Relaxed structures from a DFT study of a free-standing 0.99 nm diameter [111] nanowire of Cu (Fm-3m); 42 atoms per repeat

They can include metastable forms, forms that only their symmetry keeps from distorting, and reference structures, such as a clean host or a free molecule. Many lattices were held, and may come from another functional.

A wire (42 Cu atoms), relaxed in PBEsol:
42
Lattice="6.1932 0 0 0 20.4 0 0 -10.2 17.6669" pbc="T F F"
Cu 4.127 5.099 4.737
Cu 2.114 3.734 4.777
Cu 6.14 6.465 4.778
Cu 4.165 2.927 5.88
Cu 0.01 4.303 5.864
Cu 2.055 5.896 5.863
Cu 4.092 7.272 5.88
Cu 2.093 1.61 6.003
Cu 6.161 8.59 6.004
Cu 2.066 8.015 7.15
Cu 4.1 0.904 7.226
Cu 0 2.185 7.15
Cu 2.043 3.678 7.186
Cu 4.128 5.1 7.162
Cu 0.024 6.522 7.185
Cu 4.159 9.297 7.226
Cu 2.028 1.457 8.429
Cu 4.15 2.962 8.425
Cu 0 4.382 8.419
Cu 2.066 5.818 8.419
Cu 4.109 7.239 8.425
Cu 0.039 8.744 8.428
Cu 6.183 2.13 9.628
Cu 2.076 8.07 9.629
Cu 4.079 0.904 9.678
Cu 2.065 3.653 9.67
Cu 4.128 5.1 9.663
Cu 0 6.547 9.669
Cu 4.184 9.295 9.679
Cu 2.066 1.552 10.881
Cu 6.169 4.384 10.89
Cu 2.085 5.816 10.891
Cu 0 8.646 10.881
Cu 4.138 2.926 11.009
Cu 4.117 7.274 11.009
Cu 0.053 2.27 12.043
Cu 2.009 7.93 12.044
Cu 2.101 3.629 12.192
Cu 4.127 5.1 12.201
Cu 6.154 6.571 12.193
Cu 0.032 4.394 13.271
Cu 2.034 5.807 13.272

A wire (42 Cu atoms), relaxed in r2SCAN:
42
Lattice="6.1932 0 0 0 20.4 0 0 -10.2 17.6669" pbc="T F F"
Cu 2.123 3.738 4.748
Cu 4.131 5.102 4.72
Cu 6.137 6.467 4.749
Cu 0.009 4.29 5.832
Cu 2.043 5.906 5.841
Cu 4.166 2.913 5.869
Cu 4.079 7.287 5.865
Cu 2.102 1.603 5.976
Cu 6.156 8.597 5.976
Cu 0 2.167 7.14
Cu 2.049 8.028 7.145
Cu 4.091 0.878 7.233
Cu 2.039 3.67 7.166
Cu 4.124 5.099 7.153
Cu 0.006 6.531 7.171
Cu 4.154 9.321 7.218
Cu 2.027 1.44 8.42
Cu 4.154 2.941 8.429
Cu 0 4.373 8.414
Cu 2.051 5.82 8.42
Cu 4.09 7.26 8.427
Cu 0.02 8.769 8.422
Cu 6.185 2.096 9.632
Cu 2.059 8.096 9.631
Cu 4.07 0.881 9.696
Cu 2.07 3.644 9.674
Cu 4.142 5.102 9.666
Cu 0 6.558 9.675
Cu 4.167 9.317 9.694
Cu 2.062 1.538 10.892
Cu 6.187 4.377 10.905
Cu 2.103 5.829 10.908
Cu 0 8.669 10.893
Cu 4.15 2.913 11.028
Cu 4.135 7.289 11.03
Cu 0.056 2.246 12.059
Cu 2.026 7.955 12.056
Cu 2.115 3.623 12.213
Cu 4.144 5.102 12.215
Cu 6.174 6.58 12.218
Cu 0.037 4.374 13.29
Cu 2.039 5.811 13.298
